Relaxed crystal structures

TbPtGe2 (Immm), relaxed in PBE:
{"group": "Immm", "cell": {"a": 4.362, "b": 8.786, "c": 16.493}, "sites": [["Tb", "4g", 0, 0.2371, 0], ["Tb", "4i", 0, 0, 0.2015], ["Pt", "8l", 0, 0.249, 0.3517], ["Ge", "4i", 0, 0, 0.4262], ["Ge", "4j", 0.5, 0, 0.0742], ["Ge", "8l", 0, 0.3497, 0.1998]]}

TbPtGe (Imm2), relaxed in PBE:
{"group": "Imm2", "cell": {"a": 4.421, "b": 7.115, "c": 7.592}, "sites": [["Tb", "2a", 0, 0, 0.54], ["Tb", "2b", 0, 0.5, 0.4702], ["Pt", "4d", 0, 0.2146, 0.1749], ["Ge", "4d", 0, 0.2977, 0.8429]]}

TbIrGe (Pnma), relaxed in PBE:
{"group": "Pnma", "cell": {"a": 6.933, "b": 4.337, "c": 7.614}, "sites": [["Tb", "4c", 0.002, 0.25, 0.6923], ["Ir", "4c", 0.1612, 0.25, 0.0681], ["Ge", "4c", 0.7934, 0.25, 0.1076]]}

Tb2MgGe2 (P4/mbm), relaxed in PBE:
{"group": "P4/mbm", "cell": {"a": 7.304, "c": 4.262}, "sites": [["Tb", "4h", 0.1774, 0.6774, 0.5], ["Mg", "2a", 0, 0, 0], ["Ge", "4g", 0.3768, 0.8768, 0]]}

TbPtGe (Imm2), relaxed in PBE:
{"group": "Imm2", "cell": {"a": 4.406, "b": 21.282, "c": 7.613}, "sites": [["Tb", "2a", 0, 0, 0.543], ["Tb", "4d", 0, 0.1661, 0.4552], ["Tb", "4d", 0, 0.3316, 0.5391], ["Tb", "2b", 0, 0.5, 0.4576], ["Pt", "4d", 0, 0.0724, 0.169], ["Ge", "4d", 0, 0.097, 0.8382], ["Pt", "4d", 0, 0.2364, 0.83], ["Ge", "4d", 0, 0.27, 0.1592], ["Pt", "4d", 0, 0.3977, 0.1657], ["Ge", "4d", 0, 0.4356, 0.8389]]}

Tb2PtGe2 (C2/m), relaxed in PBE:
{"group": "C2/m", "cell": {"a": 10.53, "b": 4.365, "c": 10.439, "beta": 117.42}, "sites": [["Tb", "4i", 0.0106, 0, 0.3291], ["Tb", "4i", 0.188, 0, 0.1134], ["Pt", "4i", 0.2731, 0, 0.6644], ["Ge", "4i", 0.3561, 0, 0.4453], ["Ge", "4i", 0.4749, 0, 0.113]]}

TbTiGe (P4/nmm), relaxed in PBE:
{"group": "P4/nmm", "origin": 2, "cell": {"a": 4.068, "c": 7.723}, "sites": [["Tb", "2c", 0.25, 0.25, 0.6561], ["Ti", "2a", 0.75, 0.25, 0], ["Ge", "2c", 0.25, 0.25, 0.2409]]}
